Relaxed structures from a DFT study of an adlayer of CH3C on Al-terminated RuAl(100)

They can include metastable forms and reference structures, such as a clean host or a free molecule. Learned potentials proposed many of the starting structures, and made any amorphous part.

A slab (Al48C12H18Ru36), relaxed in rev-vdW-DF2 with the first 48 atoms held:
114
Lattice="10.7907 0 0 -4.1503 9.9606 0 0 0 25" pbc="T T F"
Al 0 0 6
Al 4.15 0.83 6
Al 8.3 1.66 6
Al 1.66 2.49 6
Al 5.81 3.32 6
Al -0.83 4.15 6
Al 3.32 4.98 6
Al 7.471 5.81 6
Al 0.83 6.64 6
Al 4.98 7.471 6
Al -1.66 8.3 6
Al 2.49 9.131 6
Ru 2.075 0.415 7.496
Ru 6.225 1.245 7.496
Ru -0.415 2.075 7.496
Ru 3.735 2.905 7.496
Ru 7.886 3.735 7.496
Ru 1.245 4.565 7.496
Ru 5.395 5.395 7.496
Ru -1.245 6.225 7.496
Ru 2.905 7.056 7.496
Ru 7.055 7.886 7.496
Ru 0.415 8.716 7.496
Ru 4.565 9.546 7.496
Al 0 0 8.993
Al 4.15 0.83 8.993
Al 8.3 1.66 8.993
Al 1.66 2.49 8.993
Al 5.81 3.32 8.993
Al -0.83 4.15 8.993
Al 3.32 4.98 8.993
Al 7.471 5.81 8.993
Al 0.83 6.64 8.993
Al 4.98 7.471 8.993
Al -1.66 8.3 8.993
Al 2.49 9.131 8.993
Ru 2.075 0.415 10.489
Ru 6.225 1.245 10.489
Ru -0.415 2.075 10.489
Ru 3.735 2.905 10.489
Ru 7.886 3.735 10.489
Ru 1.245 4.565 10.489
Ru 5.395 5.395 10.489
Ru -1.245 6.225 10.489
Ru 2.905 7.056 10.489
Ru 7.055 7.886 10.489
Ru 0.415 8.716 10.489
Ru 4.565 9.546 10.489
Al 8.271 1.66 11.939
Al -0.84 4.177 11.932
Al 0.844 6.636 11.927
Al 2.496 9.117 11.925
Al 4.109 0.914 11.996
Al 1.714 2.496 11.974
Al 5.817 3.343 12.007
Al 3.359 4.962 11.986
Al 7.451 5.797 12.006
Al 5.013 7.438 11.985
Al -1.753 8.307 11.996
Al 6.657 9.91 11.976
Ru 0.375 8.744 13.325
Ru -0.397 2.064 13.378
Ru 1.229 4.614 13.394
Ru 2.957 7.017 13.428
Ru 4.509 9.535 13.385
Ru 6.204 1.173 13.529
Ru 7.964 3.684 13.541
Ru -1.191 6.272 13.53
Ru 2.029 0.446 13.557
Ru 3.774 2.998 13.624
Ru 6.985 7.819 13.619
Ru 5.384 5.404 13.865
Al 8.399 1.558 14.799
Al 6.026 3.141 14.819
Al -0.706 4.107 14.769
Al 7.707 5.69 14.814
Al 0.818 6.803 14.833
Al 2.332 9.077 14.847
Al 10.74 0.005 14.887
Al 4.129 0.793 14.914
Al 1.641 2.529 14.879
Al -1.634 8.335 14.912
Al 4.646 7.852 15.132
Al 2.848 5.151 15.153
C 4.435 4.129 15.413
C 6.19 6.785 15.429
C 1.188 4.19 15.827
C 2.517 7.309 15.817
C 4.887 9.82 15.855
C 2.674 0.016 15.987
C 4.794 3.694 16.853
C 6.763 6.604 16.854
H 5.727 3.073 17.001
H 7.699 5.979 16.975
H -0.68 4.252 17.139
C 0.389 4.589 17.087
C 8.442 0.092 17.263
C 1.99 0.476 17.268
H 3.985 3.062 17.259
H 0.347 5.681 17.277
C 2.966 6.966 17.266
H 7.049 7.587 17.267
H 3.189 9.945 17.321
H 0.952 0.107 17.408
H 1.943 1.577 17.407
H 4.93 4.55 17.532
H 2.844 5.9 17.546
H 6.043 6.138 17.544
H 4.016 7.219 17.512
H 8.669 1.1 17.66
H 0.856 4.12 17.971
H 2.346 7.539 17.977
H 4.708 9.339 17.998
H 2.569 0.087 18.127

A slab (Al48C12H18Ru36), relaxed in rev-vdW-DF2 with the first 48 atoms held:
114
Lattice="10.7907 0 0 -4.1503 9.9606 0 0 0 25" pbc="T T F"
Al 0 0 6
Al 4.15 0.83 6
Al 8.3 1.66 6
Al 1.66 2.49 6
Al 5.81 3.32 6
Al -0.83 4.15 6
Al 3.32 4.98 6
Al 7.471 5.81 6
Al 0.83 6.64 6
Al 4.98 7.471 6
Al -1.66 8.3 6
Al 2.49 9.131 6
Ru 2.075 0.415 7.496
Ru 6.225 1.245 7.496
Ru -0.415 2.075 7.496
Ru 3.735 2.905 7.496
Ru 7.886 3.735 7.496
Ru 1.245 4.565 7.496
Ru 5.395 5.395 7.496
Ru -1.245 6.225 7.496
Ru 2.905 7.056 7.496
Ru 7.055 7.886 7.496
Ru 0.415 8.716 7.496
Ru 4.565 9.546 7.496
Al 0 0 8.993
Al 4.15 0.83 8.993
Al 8.3 1.66 8.993
Al 1.66 2.49 8.993
Al 5.81 3.32 8.993
Al -0.83 4.15 8.993
Al 3.32 4.98 8.993
Al 7.471 5.81 8.993
Al 0.83 6.64 8.993
Al 4.98 7.471 8.993
Al -1.66 8.3 8.993
Al 2.49 9.131 8.993
Ru 2.075 0.415 10.489
Ru 6.225 1.245 10.489
Ru -0.415 2.075 10.489
Ru 3.735 2.905 10.489
Ru 7.886 3.735 10.489
Ru 1.245 4.565 10.489
Ru 5.395 5.395 10.489
Ru -1.245 6.225 10.489
Ru 2.905 7.056 10.489
Ru 7.055 7.886 10.489
Ru 0.415 8.716 10.489
Ru 4.565 9.546 10.489
Al 8.31 1.679 11.933
Al -0.842 4.134 11.928
Al 0.844 6.657 11.933
Al 2.48 9.114 11.928
Al 0.077 0.003 11.996
Al 4.134 0.85 11.999
Al 1.685 2.483 11.999
Al 5.791 3.336 11.994
Al 3.342 4.969 11.994
Al 7.389 5.799 11.973
Al 5.001 7.391 11.973
Al -1.687 8.372 11.996
Ru 6.269 1.234 13.38
Ru -0.433 2.105 13.435
Ru 1.216 4.602 13.379
Ru -1.287 6.248 13.353
Ru 0.449 8.711 13.435
Ru 4.602 9.515 13.352
Ru 7.923 3.716 13.528
Ru 2.873 7.082 13.529
Ru 7.065 7.9 13.629
Ru 2.143 0.519 13.653
Ru 5.327 5.295 13.657
Ru 3.709 2.868 13.86
Al 7.498 5.775 14.762
Al 4.937 7.483 14.762
Al 10.759 0.016 14.929
Al 8.355 1.507 14.88
Al 6.051 3.074 14.894
Al -0.86 4.261 14.865
Al 2.999 5.106 14.894
Al 0.669 6.632 14.881
Al -1.635 8.277 14.928
Al 2.605 9.145 14.866
Al 4.494 0.508 15.075
Al 1.23 2.681 15.078
C 2.849 1.573 15.373
C 4.625 4.238 15.502
C 6.371 0.936 15.788
C 0.906 4.578 15.789
C -0.662 1.589 15.875
C 0.059 8.297 15.875
C 2.816 1.542 16.93
C 4.771 4.483 17.023
C 6.678 1.482 17.215
C 1.275 5.082 17.217
H 2.247 0.661 17.275
C -0.693 2.214 17.276
H 7.153 2.486 17.258
H -1.239 3.178 17.34
H 4.354 5.457 17.35
H 2.002 5.921 17.262
H 1.742 8.393 17.347
C 0.641 8.521 17.277
H 3.815 1.489 17.403
H 2.345 2.428 17.399
H 5.827 4.492 17.36
H 4.26 3.709 17.619
H 0.295 2.402 17.733
H 0.429 9.507 17.726
H 7.37 0.811 17.752
H 5.773 1.562 17.842
H 1.713 4.287 17.847
H 0.38 5.444 17.75
H 9.577 1.522 17.962
H 0.203 7.776 17.965

A slab (Al48C12H18Ru36), relaxed in rev-vdW-DF2 with the first 48 atoms held:
114
Lattice="10.7907 0 0 -4.1503 9.9606 0 0 0 25" pbc="T T F"
Al 0 0 6
Al 4.15 0.83 6
Al 8.3 1.66 6
Al 1.66 2.49 6
Al 5.81 3.32 6
Al -0.83 4.15 6
Al 3.32 4.98 6
Al 7.471 5.81 6
Al 0.83 6.64 6
Al 4.98 7.471 6
Al -1.66 8.3 6
Al 2.49 9.131 6
Ru 2.075 0.415 7.496
Ru 6.225 1.245 7.496
Ru -0.415 2.075 7.496
Ru 3.735 2.905 7.496
Ru 7.886 3.735 7.496
Ru 1.245 4.565 7.496
Ru 5.395 5.395 7.496
Ru -1.245 6.225 7.496
Ru 2.905 7.056 7.496
Ru 7.055 7.886 7.496
Ru 0.415 8.716 7.496
Ru 4.565 9.546 7.496
Al 0 0 8.993
Al 4.15 0.83 8.993
Al 8.3 1.66 8.993
Al 1.66 2.49 8.993
Al 5.81 3.32 8.993
Al -0.83 4.15 8.993
Al 3.32 4.98 8.993
Al 7.471 5.81 8.993
Al 0.83 6.64 8.993
Al 4.98 7.471 8.993
Al -1.66 8.3 8.993
Al 2.49 9.131 8.993
Ru 2.075 0.415 10.489
Ru 6.225 1.245 10.489
Ru -0.415 2.075 10.489
Ru 3.735 2.905 10.489
Ru 7.886 3.735 10.489
Ru 1.245 4.565 10.489
Ru 5.395 5.395 10.489
Ru -1.245 6.225 10.489
Ru 2.905 7.056 10.489
Ru 7.055 7.886 10.489
Ru 0.415 8.716 10.489
Ru 4.565 9.546 10.489
Al 8.339 1.685 11.934
Al -0.844 4.147 11.939
Al 2.473 9.1 11.922
Al 0.062 0.013 11.992
Al 4.123 0.85 12.002
Al 1.684 2.471 11.997
Al 5.792 3.334 11.986
Al 3.335 4.974 11.994
Al 7.406 5.8 11.994
Al 0.846 6.648 11.958
Al 4.996 7.386 11.985
Al -1.686 8.354 11.966
Ru 6.306 1.226 13.323
Ru -0.432 2.117 13.445
Ru 1.241 4.564 13.393
Ru -1.294 6.242 13.409
Ru 4.575 9.496 13.374
Ru 7.032 7.902 13.532
Ru 0.44 8.713 13.502
Ru 7.915 3.741 13.552
Ru 5.338 5.288 13.565
Ru 2.911 7.116 13.565
Ru 2.137 0.508 13.668
Ru 3.747 2.862 13.822
Al -1.641 8.281 14.733
Al 0.716 6.59 14.83
Al 8.348 1.533 14.898
Al 6.053 3.048 14.914
Al -0.879 4.287 14.915
Al 3.024 5.147 14.896
Al 7.422 5.796 14.925
Al 2.544 9.193 14.867
Al 6.575 9.959 14.875
Al 4.491 0.704 14.973
Al 4.999 7.419 14.967
Al 1.222 2.71 15.085
C 2.755 1.616 15.432
C 4.625 4.295 15.432
C 6.328 1.026 15.829
C 0.87 4.743 15.798
C 10.119 1.575 15.855
C 6.708 7.324 15.946
C 3.045 1.194 16.895
C 5.056 4.284 16.913
H 3.806 0.385 17.063
C 7.355 8.039 17.118
H -2.312 8.088 17.069
H 6.018 3.776 17.163
C 1.53 4.8 17.209
H 5.217 5.33 17.238
H 2.125 0.784 17.348
C 6.746 1.191 17.326
C -0.565 2.118 17.288
H 2.328 5.567 17.316
H -3.769 9.083 17.296
H -1.05 3.103 17.445
H 3.382 2.04 17.517
H 7.299 2.12 17.554
H 4.3 3.835 17.577
H 1.974 3.852 17.562
H 7.39 0.366 17.676
H 0.465 2.225 17.678
H 0.76 5.075 17.95
H 5.855 1.2 17.978
H 9.72 1.414 17.973
H 7.148 7.485 18.052

A slab (Al48C14H21Ru36), relaxed in rev-vdW-DF2 with the first 48 atoms held:
119
Lattice="10.7907 0 0 -4.1503 9.9606 0 0 0 25" pbc="T T F"
Al 0 0 6
Al 4.15 0.83 6
Al 8.3 1.66 6
Al 1.66 2.49 6
Al 5.81 3.32 6
Al -0.83 4.15 6
Al 3.32 4.98 6
Al 7.471 5.81 6
Al 0.83 6.64 6
Al 4.98 7.471 6
Al -1.66 8.3 6
Al 2.49 9.131 6
Ru 2.075 0.415 7.496
Ru 6.225 1.245 7.496
Ru -0.415 2.075 7.496
Ru 3.735 2.905 7.496
Ru 7.886 3.735 7.496
Ru 1.245 4.565 7.496
Ru 5.395 5.395 7.496
Ru -1.245 6.225 7.496
Ru 2.905 7.056 7.496
Ru 7.055 7.886 7.496
Ru 0.415 8.716 7.496
Ru 4.565 9.546 7.496
Al 0 0 8.993
Al 4.15 0.83 8.993
Al 8.3 1.66 8.993
Al 1.66 2.49 8.993
Al 5.81 3.32 8.993
Al -0.83 4.15 8.993
Al 3.32 4.98 8.993
Al 7.471 5.81 8.993
Al 0.83 6.64 8.993
Al 4.98 7.471 8.993
Al -1.66 8.3 8.993
Al 2.49 9.131 8.993
Ru 2.075 0.415 10.489
Ru 6.225 1.245 10.489
Ru -0.415 2.075 10.489
Ru 3.735 2.905 10.489
Ru 7.886 3.735 10.489
Ru 1.245 4.565 10.489
Ru 5.395 5.395 10.489
Ru -1.245 6.225 10.489
Ru 2.905 7.056 10.489
Ru 7.055 7.886 10.489
Ru 0.415 8.716 10.489
Ru 4.565 9.546 10.489
Al 8.308 1.683 11.948
Al -0.837 4.131 11.925
Al 0.849 6.656 11.948
Al 2.475 9.116 11.924
Al 0.07 0.004 11.988
Al 4.136 0.85 11.996
Al 1.684 2.484 11.996
Al 5.798 3.324 11.986
Al 3.329 4.971 11.986
Al 7.379 5.797 11.984
Al 5.003 7.381 11.984
Al -1.682 8.367 11.988
Ru 6.269 1.234 13.388
Ru -0.436 2.111 13.433
Ru 1.221 4.6 13.389
Ru -1.316 6.229 13.357
Ru 0.458 8.709 13.434
Ru 4.595 9.482 13.357
Ru 2.143 0.515 13.648
Ru 7.926 3.765 13.553
Ru 5.326 5.29 13.567
Ru 2.917 7.105 13.552
Ru 7.062 7.894 13.551
Ru 3.709 2.862 13.848
Al 8.347 1.504 14.865
Al 6.048 3.095 14.875
Al -0.869 4.266 14.893
Al 3.023 5.117 14.877
Al 0.665 6.621 14.864
Al -1.654 8.254 14.88
Al 2.609 9.141 14.892
Al 6.594 9.947 14.878
Al 7.401 5.802 14.957
Al 5 7.404 14.957
Al 4.487 0.505 15.077
Al 1.228 2.678 15.073
C 2.847 1.581 15.368
C 4.65 4.28 15.484
C 6.357 0.93 15.792
C 10.124 1.558 15.84
C 0.899 4.573 15.79
C 0.037 8.292 15.839
C 6.68 7.322 15.993
C 2.845 1.536 16.925
C 4.811 4.486 17.012
C 6.682 1.49 17.208
H 7.177 2.484 17.235
C 1.323 5.062 17.205
H 2.07 5.885 17.231
H 2.254 0.673 17.276
C -0.666 2.136 17.264
H 5.866 4.467 17.347
C 7.145 8.018 17.267
C 0.584 8.488 17.261
H 3.848 1.445 17.385
H 2.416 2.437 17.404
H -1.206 3.1 17.369
H 4.418 5.461 17.358
H -2.546 8.061 17.405
H 1.682 8.348 17.354
H 6.763 9.05 17.405
H 4.282 3.708 17.586
H 0.331 2.304 17.707
H 0.369 9.469 17.72
H 7.36 0.811 17.752
H 5.78 1.6 17.837
H 1.759 4.257 17.823
H 0.451 5.444 17.763
H 9.614 1.424 17.937
H 0.123 7.737 17.928
H 6.758 7.439 18.127

A slab (Al48C14H21Ru36), relaxed in rev-vdW-DF2 with the first 48 atoms held:
119
Lattice="10.7907 0 0 -4.1503 9.9606 0 0 0 25" pbc="T T F"
Al 0 0 6
Al 4.15 0.83 6
Al 8.3 1.66 6
Al 1.66 2.49 6
Al 5.81 3.32 6
Al -0.83 4.15 6
Al 3.32 4.98 6
Al 7.471 5.81 6
Al 0.83 6.64 6
Al 4.98 7.471 6
Al -1.66 8.3 6
Al 2.49 9.131 6
Ru 2.075 0.415 7.496
Ru 6.225 1.245 7.496
Ru -0.415 2.075 7.496
Ru 3.735 2.905 7.496
Ru 7.886 3.735 7.496
Ru 1.245 4.565 7.496
Ru 5.395 5.395 7.496
Ru -1.245 6.225 7.496
Ru 2.905 7.056 7.496
Ru 7.055 7.886 7.496
Ru 0.415 8.716 7.496
Ru 4.565 9.546 7.496
Al 0 0 8.993
Al 4.15 0.83 8.993
Al 8.3 1.66 8.993
Al 1.66 2.49 8.993
Al 5.81 3.32 8.993
Al -0.83 4.15 8.993
Al 3.32 4.98 8.993
Al 7.471 5.81 8.993
Al 0.83 6.64 8.993
Al 4.98 7.471 8.993
Al -1.66 8.3 8.993
Al 2.49 9.131 8.993
Ru 2.075 0.415 10.489
Ru 6.225 1.245 10.489
Ru -0.415 2.075 10.489
Ru 3.735 2.905 10.489
Ru 7.886 3.735 10.489
Ru 1.245 4.565 10.489
Ru 5.395 5.395 10.489
Ru -1.245 6.225 10.489
Ru 2.905 7.056 10.489
Ru 7.055 7.886 10.489
Ru 0.415 8.716 10.489
Ru 4.565 9.546 10.489
Al 8.281 1.676 11.948
Al -0.832 4.144 11.925
Al 0.852 6.628 11.948
Al 2.485 9.126 11.925
Al 0.065 0.005 11.981
Al 4.13 0.846 11.994
Al 1.682 2.478 11.994
Al 5.794 3.326 11.992
Al 3.331 4.968 11.992
Al 7.384 5.802 11.987
Al 5.006 7.388 11.987
Al -1.681 8.362 11.981
Ru 6.213 1.234 13.409
Ru -0.485 2.111 13.414
Ru 1.24 4.549 13.409
Ru -1.306 6.241 13.366
Ru 0.476 8.665 13.414
Ru 4.603 9.496 13.366
Ru 7.925 3.765 13.539
Ru 2.918 7.104 13.539
Ru 2.137 0.508 13.63
Ru 5.326 5.292 13.57
Ru 7.069 7.905 13.555
Ru 3.695 2.844 13.934
Al 10.754 0.012 14.883
Al 8.361 1.512 14.894
Al 6.077 3.126 14.887
Al -0.879 4.303 14.895
Al 3.038 5.152 14.887
Al 7.413 5.812 14.948
Al 0.67 6.639 14.895
Al 5.004 7.418 14.948
Al -1.634 8.271 14.883
Al 2.65 9.144 14.895
Al 4.489 0.475 15.068
Al 1.203 2.665 15.068
C 2.811 1.519 15.379
C 4.663 4.297 15.514
C 6.589 0.948 15.795
C -0.468 1.68 15.822
C 0.83 4.787 15.795
C 0.072 8.514 15.822
C 6.683 7.326 15.987
C 2.694 1.341 16.918
C 4.839 4.561 17.028
C 6.289 1.422 17.244
C 9.83 2.141 17.212
H 9.404 3.167 17.243
C 1.383 4.69 17.244
C 0.687 8.236 17.211
H 1.798 8.237 17.242
H 3.097 0.37 17.261
H 1.643 1.334 17.261
H 5.9 4.573 17.346
H 4.437 5.543 17.347
C 7.145 8.02 17.263
H -2.545 8.067 17.403
H 6.765 9.053 17.403
H 3.221 2.135 17.472
H 6.599 2.462 17.462
H 2.223 5.376 17.464
H 5.237 1.347 17.569
H 9.053 1.478 17.632
H 1.718 3.689 17.566
H 4.333 3.797 17.641
H 0.374 7.263 17.631
H 6.862 0.79 17.944
H 0.578 4.973 17.945
H -0.136 2.142 17.95
H 0.372 8.997 17.95
H 6.759 7.439 18.122

A slab (Al48C14H21Ru36), relaxed in rev-vdW-DF2 with the first 48 atoms held:
119
Lattice="10.7907 0 0 -4.1503 9.9606 0 0 0 25" pbc="T T F"
Al 0 0 6
Al 4.15 0.83 6
Al 8.3 1.66 6
Al 1.66 2.49 6
Al 5.81 3.32 6
Al -0.83 4.15 6
Al 3.32 4.98 6
Al 7.471 5.81 6
Al 0.83 6.64 6
Al 4.98 7.471 6
Al -1.66 8.3 6
Al 2.49 9.131 6
Ru 2.075 0.415 7.496
Ru 6.225 1.245 7.496
Ru -0.415 2.075 7.496
Ru 3.735 2.905 7.496
Ru 7.886 3.735 7.496
Ru 1.245 4.565 7.496
Ru 5.395 5.395 7.496
Ru -1.245 6.225 7.496
Ru 2.905 7.056 7.496
Ru 7.055 7.886 7.496
Ru 0.415 8.716 7.496
Ru 4.565 9.546 7.496
Al 0 0 8.993
Al 4.15 0.83 8.993
Al 8.3 1.66 8.993
Al 1.66 2.49 8.993
Al 5.81 3.32 8.993
Al -0.83 4.15 8.993
Al 3.32 4.98 8.993
Al 7.471 5.81 8.993
Al 0.83 6.64 8.993
Al 4.98 7.471 8.993
Al -1.66 8.3 8.993
Al 2.49 9.131 8.993
Ru 2.075 0.415 10.489
Ru 6.225 1.245 10.489
Ru -0.415 2.075 10.489
Ru 3.735 2.905 10.489
Ru 7.886 3.735 10.489
Ru 1.245 4.565 10.489
Ru 5.395 5.395 10.489
Ru -1.245 6.225 10.489
Ru 2.905 7.056 10.489
Ru 7.055 7.886 10.489
Ru 0.415 8.716 10.489
Ru 4.565 9.546 10.489
Al 8.282 1.651 11.915
Al -0.817 4.171 11.928
Al 0.84 6.63 11.944
Al 2.488 9.138 11.93
Al 4.131 0.907 11.998
Al 1.741 2.506 11.989
Al 5.8 3.339 12.009
Al 3.344 4.995 12.002
Al 7.451 5.799 11.989
Al 4.993 7.452 11.988
Al -1.741 8.285 11.959
Al 6.66 9.878 11.98
Ru -0.381 2.036 13.342
Ru 0.363 8.73 13.348
Ru 7.954 3.679 13.382
Ru 1.231 4.605 13.438
Ru 2.927 7.126 13.447
Ru 4.515 9.588 13.415
Ru 6.262 1.225 13.469
Ru -1.225 6.194 13.526
Ru 2.059 0.432 13.592
Ru 3.808 3.032 13.644
Ru 6.973 7.763 13.612
Ru 5.385 5.389 13.84
Al -1.662 8.27 14.727
Al 4.117 0.809 14.889
Al 1.646 2.495 14.904
Al -0.773 4.009 14.867
Al 7.691 5.521 14.906
Al 0.769 6.75 14.873
Al -4.144 9.954 14.863
Al 8.442 1.612 14.999
Al 2.239 9.109 14.976
Al 6.153 3.011 15.086
Al 2.899 5.194 15.059
Al 4.674 7.861 15.104
C 4.539 4.123 15.363
C 6.199 6.75 15.402
C 7.988 3.488 15.816
C 2.5 7.102 15.825
C 5.771 0.81 15.893
C 0.998 4.044 15.865
C 5.016 9.864 15.925
C 6.776 6.681 16.84
C 4.469 4.188 16.918
H 7.789 6.22 16.976
H 6.924 7.708 17.216
C 6.096 1.215 17.337
H 3.837 3.37 17.301
C 8.461 3.757 17.28
C 0.981 4.585 17.297
H 4.051 5.132 17.317
C 2.884 7.373 17.305
H 5.454 4.096 17.414
H -1.73 4.674 17.426
H 0.505 5.58 17.412
H 7.141 1.497 17.52
H 6.12 6.147 17.546
H 3.969 7.4 17.521
C 4.956 9.829 17.469
H 5.48 2.044 17.72
H 9.08 2.935 17.679
H 2.481 8.326 17.683
H 1.973 4.656 17.773
H 9.567 0.785 17.883
H 0.402 3.893 17.933
H 5.532 8.988 17.895
H 3.954 9.759 17.906
H 5.878 0.364 18.008
H 7.596 3.855 17.96
H 2.473 6.59 17.959

A slab (Al48C14H21Ru36), relaxed in rev-vdW-DF2 with the first 48 atoms held:
119
Lattice="10.7907 0 0 -4.1503 9.9606 0 0 0 25" pbc="T T F"
Al 0 0 6
Al 4.15 0.83 6
Al 8.3 1.66 6
Al 1.66 2.49 6
Al 5.81 3.32 6
Al -0.83 4.15 6
Al 3.32 4.98 6
Al 7.471 5.81 6
Al 0.83 6.64 6
Al 4.98 7.471 6
Al -1.66 8.3 6
Al 2.49 9.131 6
Ru 2.075 0.415 7.496
Ru 6.225 1.245 7.496
Ru -0.415 2.075 7.496
Ru 3.735 2.905 7.496
Ru 7.886 3.735 7.496
Ru 1.245 4.565 7.496
Ru 5.395 5.395 7.496
Ru -1.245 6.225 7.496
Ru 2.905 7.056 7.496
Ru 7.055 7.886 7.496
Ru 0.415 8.716 7.496
Ru 4.565 9.546 7.496
Al 0 0 8.993
Al 4.15 0.83 8.993
Al 8.3 1.66 8.993
Al 1.66 2.49 8.993
Al 5.81 3.32 8.993
Al -0.83 4.15 8.993
Al 3.32 4.98 8.993
Al 7.471 5.81 8.993
Al 0.83 6.64 8.993
Al 4.98 7.471 8.993
Al -1.66 8.3 8.993
Al 2.49 9.131 8.993
Ru 2.075 0.415 10.489
Ru 6.225 1.245 10.489
Ru -0.415 2.075 10.489
Ru 3.735 2.905 10.489
Ru 7.886 3.735 10.489
Ru 1.245 4.565 10.489
Ru 5.395 5.395 10.489
Ru -1.245 6.225 10.489
Ru 2.905 7.056 10.489
Ru 7.055 7.886 10.489
Ru 0.415 8.716 10.489
Ru 4.565 9.546 10.489
Al 8.308 1.683 11.948
Al -0.837 4.131 11.925
Al 0.849 6.656 11.949
Al 2.475 9.116 11.924
Al 0.069 0.004 11.988
Al 4.136 0.85 11.997
Al 1.685 2.484 11.996
Al 5.798 3.324 11.987
Al 3.329 4.971 11.986
Al 7.379 5.796 11.983
Al 5.004 7.381 11.984
Al -1.682 8.368 11.988
Ru 6.271 1.234 13.388
Ru -0.436 2.11 13.433
Ru 1.221 4.599 13.389
Ru -1.317 6.229 13.357
Ru 0.458 8.71 13.435
Ru 4.595 9.482 13.357
Ru 2.144 0.515 13.648
Ru 7.926 3.765 13.553
Ru 5.327 5.29 13.567
Ru 2.917 7.106 13.551
Ru 7.062 7.893 13.55
Ru 3.709 2.862 13.848
Al 8.347 1.506 14.865
Al 6.046 3.094 14.875
Al -0.869 4.266 14.894
Al 3.023 5.119 14.877
Al 0.664 6.621 14.864
Al -1.654 8.254 14.88
Al 2.608 9.141 14.891
Al 6.594 9.946 14.877
Al 7.401 5.803 14.958
Al 5 7.404 14.956
Al 4.486 0.505 15.078
Al 1.228 2.678 15.072
C 2.846 1.582 15.368
C 4.648 4.282 15.483
C 6.356 0.931 15.793
C 10.123 1.556 15.841
C 0.899 4.575 15.79
C 0.037 8.294 15.839
C 6.679 7.323 15.993
C 2.855 1.53 16.926
C 4.819 4.48 17.011
C 6.691 1.485 17.209
H 7.195 2.474 17.236
C 1.331 5.057 17.205
H 2.083 5.875 17.231
H 2.263 0.669 17.277
C -0.658 2.131 17.265
H 5.874 4.445 17.344
C 7.144 8.019 17.267
C 0.589 8.482 17.26
H 3.861 1.432 17.379
H 2.435 2.432 17.41
H -1.195 3.096 17.375
H 4.442 5.461 17.359
H -2.547 8.063 17.405
H 1.686 8.339 17.351
H 6.762 9.052 17.405
H 4.279 3.71 17.585
H 7.364 0.798 17.749
H 0.342 2.294 17.705
H 0.378 9.463 17.724
H 5.792 1.602 17.84
H 1.764 4.248 17.819
H 0.464 5.443 17.767
H 9.623 1.419 17.939
H 0.127 7.731 17.926
H 6.758 7.441 18.127

A slab (Al48C16H24Ru36), relaxed in rev-vdW-DF2 with the first 48 atoms held:
124
Lattice="10.7907 0 0 -4.1503 9.9606 0 0 0 25" pbc="T T F"
Al 0 0 6
Al 4.15 0.83 6
Al 8.3 1.66 6
Al 1.66 2.49 6
Al 5.81 3.32 6
Al -0.83 4.15 6
Al 3.32 4.98 6
Al 7.471 5.81 6
Al 0.83 6.64 6
Al 4.98 7.471 6
Al -1.66 8.3 6
Al 2.49 9.131 6
Ru 2.075 0.415 7.496
Ru 6.225 1.245 7.496
Ru -0.415 2.075 7.496
Ru 3.735 2.905 7.496
Ru 7.886 3.735 7.496
Ru 1.245 4.565 7.496
Ru 5.395 5.395 7.496
Ru -1.245 6.225 7.496
Ru 2.905 7.056 7.496
Ru 7.055 7.886 7.496
Ru 0.415 8.716 7.496
Ru 4.565 9.546 7.496
Al 0 0 8.993
Al 4.15 0.83 8.993
Al 8.3 1.66 8.993
Al 1.66 2.49 8.993
Al 5.81 3.32 8.993
Al -0.83 4.15 8.993
Al 3.32 4.98 8.993
Al 7.471 5.81 8.993
Al 0.83 6.64 8.993
Al 4.98 7.471 8.993
Al -1.66 8.3 8.993
Al 2.49 9.131 8.993
Ru 2.075 0.415 10.489
Ru 6.225 1.245 10.489
Ru -0.415 2.075 10.489
Ru 3.735 2.905 10.489
Ru 7.886 3.735 10.489
Ru 1.245 4.565 10.489
Ru 5.395 5.395 10.489
Ru -1.245 6.225 10.489
Ru 2.905 7.056 10.489
Ru 7.055 7.886 10.489
Ru 0.415 8.716 10.489
Ru 4.565 9.546 10.489
Al 8.291 1.624 11.947
Al -0.8 4.129 11.949
Al 0.818 6.599 11.917
Al 4.16 0.918 11.964
Al 1.673 2.506 11.987
Al 5.791 3.344 12
Al 3.339 4.968 12.003
Al 7.455 5.81 11.975
Al 4.996 7.484 12
Al -1.743 8.275 11.962
Al 2.54 9.178 11.955
Al 6.648 9.902 11.985
Ru 0.377 8.713 13.299
Ru 2.147 0.457 13.423
Ru 7.965 3.713 13.361
Ru 1.213 4.596 13.446
Ru 2.869 7.106 13.367
Ru 6.22 1.266 13.486
Ru -0.427 1.958 13.497
Ru -1.218 6.23 13.538
Ru 3.779 2.999 13.644
Ru 7.028 7.779 13.584
Ru 4.59 9.589 13.603
Ru 5.378 5.4 13.769
Al 8.134 1.816 14.95
Al 1.632 2.5 14.877
Al -0.793 4.058 14.884
Al 7.663 5.558 14.908
Al 0.782 6.76 14.875
Al 4.606 7.597 14.936
Al -1.587 8.279 14.9
Al 2.289 9.082 14.887
Al -3.772 9.798 14.929
Al 4.082 0.684 14.96
Al 6.055 3.19 15.004
Al 2.867 5.203 15.06
C 4.433 4.148 15.405
C 6.272 6.869 15.435
C 9.485 0.61 15.463
C 5.843 0.77 15.818
C 7.836 3.68 15.815
C 2.54 7.075 15.802
C 0.934 4.018 15.884
C -1.961 9.944 15.874
C 6.78 6.738 16.89
C 9.722 0.342 16.974
C 4.499 4.168 16.961
H 7.829 6.381 17.029
C 2.988 7.511 17.232
H 6.341 9.541 17.221
C 2.332 0.653 17.258
C 6.22 1.159 17.253
H 1.865 1.656 17.341
C 8.429 3.8 17.252
C 1.036 4.614 17.289
H 3.881 3.349 17.366
H 5.514 4.04 17.381
H -1.72 4.686 17.416
H 4.122 5.105 17.409
H 0.551 5.606 17.404
H 4.085 7.53 17.404
H 6.787 7.73 17.375
H 7.303 1.226 17.459
H 10.056 1.257 17.492
H 6.15 6.078 17.503
H 2.619 8.506 17.531
H 4.651 9.955 17.472
H 3.378 0.768 17.6
H 5.795 2.111 17.608
H 9.03 2.934 17.572
H 2.057 4.724 17.692
H 5.827 0.39 17.945
H 1.832 0.026 18.018
H 0.513 3.939 17.992
H 7.603 3.891 17.982
H 2.59 6.798 17.974
